Relaxed structures from a DFT study of As substituting for Si at the coincidence interface of B20 CoSi(001) with O-terminated α-quartz SiO2(0001)

They can include metastable forms and reference structures, such as a clean host or a free molecule. Learned potentials proposed many of the starting structures, and made any amorphous part.

A periodic cell (AsCo81O84Si115), relaxed in r2SCAN with the first 53 atoms held:
281
Lattice="8.7644 0 0 -4.3822 17.5288 0 0.4487 0.4788 22.386" pbc="T T T"
Si 4.961 2.106 0.055
Si 5.24 7.024 0.192
Co 1.742 8.999 0.379
Si 0.798 11.449 0.407
Si 0.875 2.585 0.453
Si -3.545 15.672 0.505
Si 0.904 15.664 0.513
Co 1.72 0.313 0.612
Co 6.08 4.742 0.554
Co 1.71 4.808 0.555
Si 0.775 6.864 0.585
Co 6.117 9.206 0.722
Co 1.696 13.531 0.729
Co 6.09 0.322 0.773
Co -2.66 13.545 0.801
Si -0.496 4.602 1.247
Si 8.269 0.207 1.279
Si -0.508 8.976 1.32
Si 3.877 13.313 1.329
Si 3.868 0.141 1.441
Co 3.057 2.437 1.383
Si 3.843 4.599 1.356
Co -1.408 6.84 1.446
Co 3.075 6.915 1.446
Si 3.875 9.056 1.356
Co -1.292 11.284 1.366
Si -0.504 13.457 1.439
Co 7.423 2.461 1.516
Co 2.893 11.208 1.535
Co -1.381 15.606 1.588
Co 3.031 15.618 1.562
Si 5.923 9.866 20.24
Si 1.779 1.91 20.289
Si 1.935 6.838 20.293
Si 1.665 12.05 20.29
Si -2.712 14.77 20.303
Si 1.408 17.558 20.334
Si 5.902 5.007 20.362
O 5.599 11.293 20.96
O 2.257 5.487 21.055
O 2.32 0.68 21.152
O 5.605 1.396 21.216
O 0.958 2.953 21.24
O -2.026 13.551 21.185
O 5.63 6.295 21.336
O 5.339 15.816 21.296
O 1.158 16.252 21.252
O 1.503 8 21.426
O 6.083 8.739 21.401
O 1.635 10.843 21.438
O 1.351 13.187 21.415
O 6.093 3.86 21.544
Si -2.283 12.115 22.076
Co 0.836 1.567 2.687
Co 5.19 1.591 2.737
Si 1.706 3.799 2.69
Si 6.035 3.794 2.654
Co 0.837 5.943 2.71
Co 5.183 5.953 2.685
Si 1.687 8.198 2.693
Si 6.039 8.171 2.729
Co 0.756 10.284 2.695
Co 5.2 10.335 2.79
Si -2.73 12.51 2.773
Si 1.661 12.565 2.793
Co 0.808 14.725 2.844
Co 5.154 14.711 2.783
Si -2.722 16.946 2.784
Si 1.687 16.943 2.814
Si -1.332 5.95 3.525
Si 3.063 5.976 3.541
Si -1.354 10.353 3.546
Si 3.051 1.59 3.559
Si 7.442 1.592 3.57
Co -0.407 3.727 3.596
Co 3.932 3.717 3.603
Co -0.444 8.095 3.619
Co 3.939 8.115 3.637
Si 3.044 10.347 3.583
Si -1.346 14.736 3.645
Si 3.041 14.731 3.634
Co -0.456 12.479 3.676
Co 3.916 12.47 3.67
Co -0.448 16.876 3.704
Co 3.942 16.886 3.68
Co 1.738 0.278 4.939
Co 6.13 0.27 4.948
Si 5.257 2.406 4.939
Co 1.755 4.635 4.874
Co 6.128 4.628 4.859
Si 0.88 6.776 4.928
Si 5.254 6.764 4.92
Co 1.732 9.027 4.888
Co 6.102 9.019 4.9
Co -2.647 13.401 4.935
Si 0.872 2.403 4.953
Si 0.856 11.157 4.965
Si 5.248 11.165 4.989
Co 1.736 13.396 4.976
Si -3.527 15.564 5.003
Si 0.87 15.565 5.038
Si -0.499 4.595 5.728
Si 3.887 4.58 5.737
Si -0.532 8.975 5.743
Si 3.856 0.223 5.841
Si 8.248 0.217 5.825
Co 3.012 2.434 5.836
Co 7.399 2.461 5.803
Co -1.377 6.815 5.768
Co 3.017 6.825 5.8
Si 3.868 8.971 5.771
Si 3.888 13.33 5.78
Si -0.505 13.371 5.815
Co -1.377 11.221 5.851
Co 2.971 11.213 5.852
Co -1.387 15.639 5.867
Co 2.997 15.621 5.886
Co 0.775 1.542 7.107
Co 5.197 1.544 7.069
Si 1.695 3.741 7.124
Co 0.836 5.901 7.067
Co 5.207 5.904 7.063
Si 1.698 8.118 7.141
Si 6.062 8.142 7.101
Co 0.812 10.224 7.07
Co 5.164 10.282 7.114
Co 0.829 14.689 7.146
Co 5.169 14.698 7.115
Si 6.094 3.736 7.169
Si -2.72 12.536 7.2
Si -2.716 16.932 7.23
Si 1.624 12.441 7.345
Si 1.661 16.996 7.286
Co 3.947 3.744 7.921
Si 3.055 5.945 7.931
Si -1.293 5.986 7.923
Co -0.448 8.083 7.936
Si 2.996 10.281 7.939
Si -1.364 14.682 7.88
Si 7.392 1.556 7.984
Co -0.414 3.769 7.959
Co 3.908 8.067 8.047
Si -1.241 10.421 8.04
Co 3.903 12.461 7.996
Co -0.544 12.59 8.039
As 2.998 14.671 8.022
Si 3.153 1.602 8.075
Co 3.889 16.932 8.112
Co -0.451 16.871 8.182
Co 1.689 0.374 9.241
Co 6.182 4.713 9.206
Co 6.146 9.051 9.174
Co 1.722 4.648 9.261
Si 5.318 6.794 9.329
Co -2.748 13.386 9.345
Si 0.841 6.801 9.421
Co 1.774 8.912 9.39
Co 0.691 11.103 9.447
Si 5.241 11.125 9.45
Co 1.699 16.038 9.447
Si 0.797 2.443 9.523
Co 5.448 0.861 9.598
Co 1.889 13.309 9.644
Si -2.643 15.704 9.758
Co 7.228 2.646 9.877
Si 4.05 4.675 9.925
Co -0.483 14.797 9.897
Co 3.976 15.067 9.947
Si -0.492 9.115 9.988
Co 2.938 11.081 9.983
Co 3.094 2.523 10.106
Co -1.308 6.991 10.13
Si 4.026 9.035 10.148
Si -0.485 4.727 10.165
Co 2.996 6.682 10.22
Si 3.198 17.618 10.213
Si -0.817 12.588 10.382
Si -0.86 17.665 10.488
Si 4.077 12.932 10.601
Si 1.687 14.772 11.289
Si 5.684 2.132 11.393
Si 1.917 5.108 11.412
Si 1.595 10.008 11.41
O 4.045 8.069 11.576
O 3.818 17.703 11.755
O 0.225 4.949 11.886
O 4.253 2.734 12.008
O 7.143 6.799 11.988
O -1.188 12.178 11.951
O 0.171 15.01 11.979
O -1.119 17.217 12.081
O 0.137 9.957 12.216
O 4.287 12.755 12.232
O 2.542 14.711 12.688
O 6.518 1.891 12.8
O 2.541 4.523 12.794
O 2.494 9.725 12.77
Si -0.675 5.973 12.933
Si -0.468 16.085 13.045
Si 7.87 1.021 13.105
Si 3.617 8.609 13.073
Si -0.551 11.177 13.053
Si 3.649 3.479 13.337
Si 3.656 13.737 13.347
O 0.346 1.955 13.581
O 0.467 6.831 13.684
O 4.859 9.287 13.809
O 0.536 12.022 13.895
O 0.639 16.819 13.941
O 7.359 4.985 13.978
O 3.014 7.415 13.976
O -1.584 10.452 14.032
O 4.799 14.674 13.95
O -1.453 15.261 14.013
O 4.792 4.284 14.103
O 2.911 2.373 14.231
O 3.142 17.547 14.324
O 2.999 12.827 14.497
Si 1.425 2.046 14.798
Si 1.638 7.062 14.767
Si 6.036 9.665 14.833
Si 6.142 4.565 14.948
Si -2.668 14.655 14.89
Si 1.619 12.238 15.075
Si 1.776 17.087 15.052
O 1.483 0.613 15.51
O 6.569 8.304 15.534
O -2.39 13.155 15.452
O 1.861 5.725 15.628
O 6.541 3.216 15.729
O 1.218 8.286 15.729
O 1.968 10.826 15.757
O 2.091 15.715 15.833
O 1.059 3.212 15.854
O 5.647 0.729 16.048
O 5.843 5.776 15.971
O 5.515 10.68 15.976
O 1.035 13.294 16.158
O -2.971 15.574 16.168
Si 6.112 7.215 16.649
Si 1.479 9.582 16.648
Si 5.883 12.122 16.61
Si 1.431 4.561 16.664
Si -3.017 17.084 16.716
Si 6.007 2.121 16.8
Si 1.476 14.671 16.901
O 4.728 7.702 17.326
O 4.529 12.629 17.325
O 0.095 9.991 17.372
O 4.695 2.706 17.525
O 0.097 4.978 17.471
O 4.346 17.255 17.505
O 0.165 15.334 17.554
O -1.713 17.272 17.644
O 2.687 4.385 17.659
O 2.625 9.276 17.733
O -1.68 11.946 17.692
O 7.277 7.073 17.762
O 7.192 1.873 17.861
O 2.615 14.347 18.003
Si 3.82 8.456 18.426
Si -0.636 10.957 18.433
Si 3.78 3.578 18.533
Si -0.538 6.01 18.542
Si 3.781 13.369 18.547
Si -0.673 16.367 18.481
Si 8.164 0.801 18.586
O 0.701 1.55 19.133
O 0.342 17.44 19.131
O 4.733 9.517 19.234
O 0.462 11.841 19.235
O 4.743 4.63 19.329
O 0.652 6.791 19.285
O 4.902 14.191 19.343
O 3.206 7.39 19.455
O -1.434 10.004 19.468
O 3.052 12.268 19.506
O -1.503 15.438 19.499
O 3.049 2.629 19.581
O 7.298 5.192 19.591
O 2.911 17.576 19.722

A periodic cell (AsCo81O84Si115, net moment 22.9 μB), relaxed in r2SCAN with the first 53 atoms held:
281
Lattice="8.7644 0 0 -4.3822 17.5288 0 0.4487 0.4788 22.386" pbc="T T T"
Si 4.961 2.106 0.055
Si 5.24 7.024 0.192
Co 1.742 8.999 0.379
Si 0.798 11.449 0.407
Si 0.875 2.585 0.453
Si -3.545 15.672 0.505
Si 0.904 15.664 0.513
Co 1.72 0.313 0.612
Co 6.08 4.742 0.554
Co 1.71 4.808 0.555
Si 0.775 6.864 0.585
Co 6.117 9.206 0.722
Co 1.696 13.531 0.729
Co 6.09 0.322 0.773
Co -2.66 13.545 0.801
Si -0.496 4.602 1.247
Si 8.269 0.207 1.279
Si -0.508 8.976 1.32
Si 3.877 13.313 1.329
Si 3.868 0.141 1.441
Co 3.057 2.437 1.383
Si 3.843 4.599 1.356
Co -1.408 6.84 1.446
Co 3.075 6.915 1.446
Si 3.875 9.056 1.356
Co -1.292 11.284 1.366
Si -0.504 13.457 1.439
Co 7.423 2.461 1.516
Co 2.893 11.208 1.535
Co -1.381 15.606 1.588
Co 3.031 15.618 1.562
Si 5.923 9.866 20.24
Si 1.779 1.91 20.289
Si 1.935 6.838 20.293
Si 1.665 12.05 20.29
Si -2.712 14.77 20.303
Si 1.408 17.558 20.334
Si 5.902 5.007 20.362
O 5.599 11.293 20.96
O 2.257 5.487 21.055
O 2.32 0.68 21.152
O 5.605 1.396 21.216
O 0.958 2.953 21.24
O -2.026 13.551 21.185
O 5.63 6.295 21.336
O 5.339 15.816 21.296
O 1.158 16.252 21.252
O 1.503 8 21.426
O 6.083 8.739 21.401
O 1.635 10.843 21.438
O 1.351 13.187 21.415
O 6.093 3.86 21.544
Si -2.283 12.115 22.076
Co 0.811 1.558 2.702
Si 1.701 3.799 2.693
Si 6.031 3.77 2.681
Co 0.807 5.926 2.728
Co 5.17 5.914 2.715
Si 6.026 8.148 2.745
Si 1.685 8.172 2.705
Co 0.768 10.276 2.668
Co 5.18 1.57 2.756
Co 5.173 10.333 2.792
Si -2.74 12.511 2.774
Si 1.653 12.557 2.796
Co 5.144 14.703 2.8
Si -2.724 16.943 2.781
Si 1.681 16.929 2.805
Co 0.783 14.71 2.855
Si -1.339 5.958 3.533
Si -1.369 10.346 3.536
Si 3.037 1.592 3.562
Si 7.432 1.589 3.57
Co -0.422 3.71 3.64
Co 3.93 3.712 3.621
Si 3.041 5.968 3.551
Co -0.439 8.107 3.633
Co 3.926 8.1 3.645
Si 3.03 10.339 3.583
Si -1.366 14.73 3.648
Si 3.029 14.729 3.626
Co -0.451 12.468 3.68
Co 3.897 12.478 3.709
Co -0.441 16.874 3.718
Co 3.933 16.88 3.705
Co 1.725 0.283 4.93
Co 6.127 0.282 4.938
Co 1.738 4.633 4.886
Co 6.126 4.625 4.852
Si 0.857 6.767 4.945
Si 5.234 6.76 4.944
Co 1.714 9.045 4.891
Co 6.086 9.014 4.901
Co -2.673 13.408 4.938
Si 0.872 2.405 4.973
Si 5.229 2.409 4.959
Si 0.825 11.154 4.985
Si 5.237 11.164 4.99
Co 1.721 13.407 4.972
Si -3.544 15.551 5.02
Si 0.832 15.559 5.06
Si 8.246 0.218 5.844
Co 3.009 2.424 5.849
Co 7.359 2.468 5.804
Si -0.508 4.606 5.754
Si 3.866 4.577 5.761
Co -1.388 6.817 5.783
Co 2.988 6.821 5.809
Si -0.549 8.977 5.762
Si 3.85 8.954 5.782
Co -1.394 11.209 5.846
Si -0.532 13.362 5.83
Si 3.855 13.358 5.831
Si 3.837 0.21 5.861
Co 2.931 11.233 5.867
Co -1.415 15.638 5.883
Co 2.952 15.633 5.869
Co 0.786 1.541 7.111
Co 5.207 1.511 7.077
Si 1.692 3.739 7.141
Co 0.827 5.898 7.092
Co 5.184 5.886 7.075
Si 6.044 8.13 7.115
Co 0.81 10.227 7.089
Co 5.13 10.281 7.106
Si 6.086 3.733 7.209
Si 1.687 8.114 7.163
Si -2.739 12.524 7.191
Co 0.801 14.692 7.194
Co 5.119 14.684 7.152
Si -2.741 16.919 7.267
Si 1.67 16.951 7.337
Si 1.636 12.475 7.407
Si 3.035 5.943 7.947
Si 7.454 5.986 7.944
Si -1.437 14.668 7.883
Si 7.398 1.55 7.971
Co 3.935 3.715 7.968
Co -0.419 3.78 7.956
Co -0.459 8.091 7.952
Si 2.99 10.282 7.959
Si -1.267 10.401 8.03
Co 3.901 12.452 8.004
Co -0.558 12.573 8.033
Si 2.968 14.69 7.954
Si 3.151 1.581 8.066
Co 3.893 8.064 8.057
Co 3.878 16.932 8.101
Co -0.458 16.825 8.229
Co 6.167 4.715 9.248
Co 6.122 9.049 9.176
Co 1.732 0.397 9.293
Co 1.711 4.632 9.29
Si 5.306 6.814 9.346
Co 1.737 8.926 9.38
Co -2.754 13.336 9.359
Si 0.708 2.414 9.532
Si 0.816 6.804 9.456
Co 0.658 11.118 9.506
Si 5.223 11.11 9.47
Co 1.771 16.02 9.48
Co 5.524 0.858 9.625
Co 1.939 13.4 9.584
Co -0.288 14.54 9.832
Co 4.089 15.067 9.825
Co 7.195 2.682 9.857
Si 4.036 4.729 9.932
Si -0.527 9.097 10.023
Co 2.944 11.074 10.006
As -2.499 15.692 9.997
Co -1.33 6.979 10.142
Co 3.032 2.522 10.223
Si -0.492 4.723 10.205
Co 2.97 6.697 10.233
Si 4.006 9.04 10.158
Si 3.303 17.717 10.206
Si -1.018 12.353 10.403
Si -0.754 17.724 10.543
Si 4.036 12.912 10.599
Si 1.667 14.784 11.324
Si 5.753 2.176 11.42
Si 1.903 5.127 11.439
Si 1.632 10.038 11.465
O 4.034 8.063 11.58
O 3.85 17.69 11.783
O 0.219 4.958 11.92
O 4.307 2.839 11.981
O 7.114 6.787 12.018
O -1.295 12.086 12.015
O 0.181 14.914 12.079
O -1.024 17.191 12.103
O 4.33 12.833 12.223
O 0.186 9.969 12.289
O 2.616 14.783 12.653
O 6.517 1.858 12.845
O 2.55 4.56 12.822
O 2.533 9.723 12.817
Si -0.678 5.993 12.96
Si 7.889 1.008 13.128
Si 3.649 8.597 13.092
Si -0.549 11.159 13.115
Si -0.428 16.048 13.093
Si 3.672 3.518 13.339
Si 3.679 13.782 13.35
O 0.362 1.959 13.586
O 0.482 6.859 13.678
O 4.916 9.261 13.8
O 0.513 12.079 13.908
O 7.381 5.015 14.033
O 3.042 7.41 14.002
O 4.803 14.706 13.999
O 0.681 16.779 13.986
O 4.81 4.301 14.129
O -1.521 10.416 14.137
O -1.452 15.279 14.062
O 2.935 2.373 14.187
O 3.18 17.543 14.358
O 2.983 12.859 14.466
Si 1.458 2.049 14.788
Si 1.647 7.079 14.772
Si 6.05 9.643 14.872
Si -2.663 14.664 14.933
Si 6.157 4.571 14.982
Si 1.616 12.271 15.074
Si 1.815 17.083 15.088
O 1.524 0.614 15.5
O -2.399 13.153 15.47
O 1.846 5.744 15.64
O 6.57 8.283 15.577
O 6.555 3.211 15.742
O 1.229 8.311 15.723
O 1.101 3.213 15.848
O 1.962 10.855 15.751
O 2.142 15.723 15.884
O 5.835 5.759 16.023
O 5.49 10.671 15.988
O 5.666 0.729 16.069
O 1.047 13.318 16.17
O -2.958 15.579 16.216
Si 1.481 9.607 16.643
Si 5.866 12.114 16.62
Si 1.43 4.568 16.667
Si 6.102 7.201 16.689
Si -3.011 17.105 16.723
Si 6.005 2.128 16.815
Si 1.482 14.685 16.929
O 4.713 7.701 17.34
O 4.509 12.633 17.325
O 0.094 10.005 17.369
O 4.678 2.716 17.511
O 0.081 4.964 17.465
O 0.159 15.357 17.548
O 4.338 17.297 17.481
O 2.68 4.405 17.671
O 2.626 9.301 17.73
O -1.699 11.941 17.703
O -1.722 17.3 17.669
O 7.263 7.064 17.804
O 7.172 1.896 17.898
O 2.595 14.345 18.051
Si 3.811 8.472 18.431
Si -0.637 10.963 18.437
Si 3.775 3.588 18.532
Si -0.68 16.38 18.486
Si 8.156 0.814 18.59
Si -0.536 5.993 18.551
Si 3.775 13.366 18.56
O 0.696 1.554 19.14
O 0.339 17.448 19.136
O 4.733 9.533 19.23
O 0.463 11.854 19.228
O 4.749 4.636 19.319
O 0.666 6.775 19.27
O 4.905 14.186 19.344
O 3.203 7.411 19.464
O -1.429 10.009 19.477
O 3.061 12.257 19.52
O -1.504 15.44 19.497
O 3.046 2.636 19.58
O 7.313 5.178 19.613
O 2.912 17.567 19.719

A periodic cell (AsCo81O84Si115, net moment 22.7 μB), relaxed in r2SCAN with the first 53 atoms held:
281
Lattice="8.7644 0 0 -4.3822 17.5288 0 0.4487 0.4788 22.386" pbc="T T T"
Si 4.961 2.106 0.055
Si 5.24 7.024 0.192
Co 1.742 8.999 0.379
Si 0.798 11.449 0.407
Si 0.875 2.585 0.453
Si -3.545 15.672 0.505
Si 0.904 15.664 0.513
Co 1.72 0.313 0.612
Co 6.08 4.742 0.554
Co 1.71 4.808 0.555
Si 0.775 6.864 0.585
Co 6.117 9.206 0.722
Co 1.696 13.531 0.729
Co 6.09 0.322 0.773
Co -2.66 13.545 0.801
Si -0.496 4.602 1.247
Si 8.269 0.207 1.279
Si -0.508 8.976 1.32
Si 3.877 13.313 1.329
Si 3.868 0.141 1.441
Co 3.057 2.437 1.383
Si 3.843 4.599 1.356
Co -1.408 6.84 1.446
Co 3.075 6.915 1.446
Si 3.875 9.056 1.356
Co -1.292 11.284 1.366
Si -0.504 13.457 1.439
Co 7.423 2.461 1.516
Co 2.893 11.208 1.535
Co -1.381 15.606 1.588
Co 3.031 15.618 1.562
Si 5.923 9.866 20.24
Si 1.779 1.91 20.289
Si 1.935 6.838 20.293
Si 1.665 12.05 20.29
Si -2.712 14.77 20.303
Si 1.408 17.558 20.334
Si 5.902 5.007 20.362
O 5.599 11.293 20.96
O 2.257 5.487 21.055
O 2.32 0.68 21.152
O 5.605 1.396 21.216
O 0.958 2.953 21.24
O -2.026 13.551 21.185
O 5.63 6.295 21.336
O 5.339 15.816 21.296
O 1.158 16.252 21.252
O 1.503 8 21.426
O 6.083 8.739 21.401
O 1.635 10.843 21.438
O 1.351 13.187 21.415
O 6.093 3.86 21.544
Si -2.283 12.115 22.076
Co 0.815 1.566 2.701
Co 5.183 1.575 2.749
Si 1.701 3.8 2.695
Si 6.036 3.771 2.685
Co 0.81 5.927 2.728
Co 5.171 5.912 2.716
Si 6.027 8.147 2.744
Si 1.686 8.172 2.706
Co 0.77 10.276 2.666
Co 5.175 10.332 2.791
Si -2.737 12.512 2.775
Si 1.655 12.559 2.795
Co 5.146 14.699 2.8
Si -2.722 16.947 2.78
Si 1.691 16.936 2.81
Co 0.789 14.715 2.851
Si -1.335 5.958 3.534
Si -1.368 10.346 3.534
Si 3.041 1.593 3.559
Si 7.437 1.584 3.575
Co -0.424 3.711 3.647
Co 3.934 3.71 3.627
Si 3.041 5.97 3.551
Co -0.438 8.108 3.633
Co 3.928 8.101 3.644
Si 3.034 10.341 3.583
Si -1.363 14.731 3.643
Si 3.036 14.738 3.632
Co -0.455 12.468 3.669
Co 3.909 12.481 3.708
Co -0.435 16.877 3.713
Co 3.948 16.888 3.691
Co 1.732 0.296 4.936
Co 6.125 0.287 4.947
Co 1.742 4.637 4.889
Co 6.134 4.625 4.858
Si 0.858 6.77 4.946
Si 5.237 6.762 4.943
Co 1.715 9.048 4.889
Co 6.088 9.015 4.899
Co -2.676 13.415 4.942
Si 0.872 2.411 4.974
Si 5.242 2.407 4.959
Si 0.832 11.161 4.978
Si 5.241 11.168 4.989
Co 1.727 13.395 4.953
Si -3.55 15.557 5.024
Si 0.852 15.56 5.059
Co 7.368 2.466 5.823
Si -0.503 4.605 5.77
Si 3.873 4.582 5.761
Co -1.388 6.822 5.781
Co 2.991 6.826 5.81
Si -0.546 8.985 5.758
Si 3.852 8.958 5.779
Co -1.392 11.219 5.842
Si -0.515 13.361 5.808
Si 3.859 13.377 5.832
Co -1.407 15.636 5.845
Si 3.854 0.207 5.852
Si 8.234 0.208 5.856
Co 3.012 2.425 5.857
Co 2.941 11.236 5.862
Co 2.978 15.623 5.875
Co 0.78 1.533 7.103
Co 5.229 1.499 7.079
Si 1.699 3.76 7.137
Co 0.834 5.913 7.096
Co 5.186 5.892 7.073
Si 6.042 8.137 7.112
Co 0.814 10.24 7.084
Co 5.13 10.286 7.103
Si 6.103 3.734 7.224
Si 1.688 8.125 7.16
Si -2.741 12.531 7.19
Co 0.805 14.673 7.178
Co 5.144 14.719 7.183
Si -2.717 16.939 7.236
Si 1.679 16.932 7.346
Si 1.643 12.483 7.379
Si -1.402 14.648 7.828
Si 7.463 5.998 7.932
Co -0.459 8.109 7.948
Si 7.394 1.529 8.028
Co 3.946 3.73 7.97
Co -0.4 3.769 7.98
Si 3.033 5.948 7.95
Si 2.992 10.295 7.96
Si -1.27 10.402 8.015
Co 3.903 12.465 7.998
Co -0.548 12.567 8.037
Si 2.957 14.675 7.951
Si 3.204 1.583 8.054
Co 3.888 8.072 8.057
Co -0.486 16.811 8.23
Co 3.906 16.922 8.158
Co 6.163 4.759 9.235
Co 6.117 9.064 9.172
Co 1.757 0.449 9.257
Co 1.718 4.64 9.327
Si 5.302 6.837 9.345
Co 1.734 8.944 9.375
Co -2.745 13.388 9.353
Si 0.817 6.831 9.451
Co 0.65 11.131 9.517
Si 5.218 11.123 9.455
Co 1.699 15.953 9.462
Co 5.479 0.876 9.63
Co 1.928 13.363 9.588
Si -2.65 15.748 9.593
As 0.726 2.45 9.783
Co -0.282 14.52 9.776
Co 7.125 2.747 9.89
Si 4.043 4.744 9.941
Co 4.027 15.032 9.855
Si -0.531 9.125 10.024
Co 2.949 11.076 10.012
Co -1.337 7.019 10.141
Co 3.134 2.493 10.218
Si -0.523 4.819 10.209
Co 2.968 6.713 10.245
Si 4.006 9.052 10.16
Si 3.121 17.496 10.246
Si -1.066 12.35 10.405
Si -0.782 17.586 10.491
Si 4.06 12.905 10.616
Si 1.643 14.739 11.321
Si 5.716 2.145 11.441
Si 1.885 5.187 11.466
Si 1.628 10.048 11.464
O 4.027 8.065 11.578
O 3.797 17.687 11.75
O 0.195 5.004 11.923
O 4.277 2.811 12.005
O 7.093 6.831 12.023
O -1.324 12.074 12.016
O -1.106 17.049 12.035
O 0.178 14.833 12.109
O 4.333 12.806 12.244
O 0.174 9.967 12.279
O 2.631 14.777 12.625
O 2.517 4.546 12.822
O 2.516 9.714 12.82
O 6.49 1.839 12.862
Si -0.716 6.022 12.969
Si 7.859 0.982 13.12
Si 3.628 8.586 13.092
Si -0.573 11.145 13.111
Si -0.458 15.985 13.078
Si 3.636 3.507 13.35
Si 3.67 13.769 13.351
O 0.339 1.919 13.58
O 0.443 6.87 13.709
O 4.887 9.241 13.819
O 0.481 12.063 13.916
O 0.634 16.789 13.939
O 7.334 5.022 14.016
O 3.013 7.389 13.988
O 4.786 14.69 14.02
O 4.77 4.293 14.142
O -1.545 10.389 14.123
O -1.457 15.234 14.084
O 2.901 2.357 14.194
O 3.149 17.5 14.334
O 2.947 12.858 14.46
Si 1.427 2.021 14.792
Si 1.631 7.062 14.782
Si 6.037 9.617 14.875
Si -2.676 14.632 14.947
Si 6.128 4.561 14.98
Si 1.592 12.253 15.074
Si 1.769 17.063 15.054
O 1.496 0.584 15.5
O -2.413 13.118 15.47
O 1.833 5.71 15.624
O 6.565 8.253 15.567
O 6.541 3.195 15.723
O 1.953 10.833 15.735
O 1.239 8.283 15.755
O 2.083 15.695 15.841
O 1.068 3.186 15.852
O 5.645 0.714 16.044
O 5.817 5.737 16.037
O 5.492 10.638 16.005
O 1.028 13.284 16.189
O -2.959 15.548 16.233
Si 5.861 12.087 16.629
Si 1.421 4.543 16.664
Si 6.095 7.184 16.69
Si 1.482 9.597 16.65
Si -3.013 17.077 16.729
Si 6 2.107 16.797
Si 1.468 14.665 16.921
O 4.71 7.698 17.341
O 4.505 12.61 17.329
O 0.095 9.998 17.372
O 4.686 2.699 17.515
O 0.083 4.951 17.472
O 4.345 17.264 17.502
O 0.158 15.338 17.563
O 2.683 4.38 17.653
O 2.631 9.313 17.738
O -1.702 11.929 17.71
O -1.712 17.29 17.656
O 7.262 7.051 17.8
O 7.18 1.867 17.866
O 2.609 14.348 18.023
Si 3.812 8.473 18.432
Si -0.635 10.956 18.442
Si 3.78 3.577 18.528
Si -0.676 16.375 18.487
Si 8.161 0.802 18.589
Si -0.534 5.987 18.553
Si 3.777 13.366 18.554
O 0.696 1.554 19.136
O 0.344 17.446 19.132
O 4.736 9.533 19.228
O 0.464 11.852 19.228
O 4.752 4.631 19.314
O 0.667 6.773 19.268
O 4.908 14.187 19.337
O 3.202 7.412 19.464
O -1.425 10.003 19.483
O 3.058 12.266 19.519
O -1.505 15.446 19.504
O 3.047 2.634 19.581
O 7.316 5.175 19.618
O 2.913 17.571 19.724
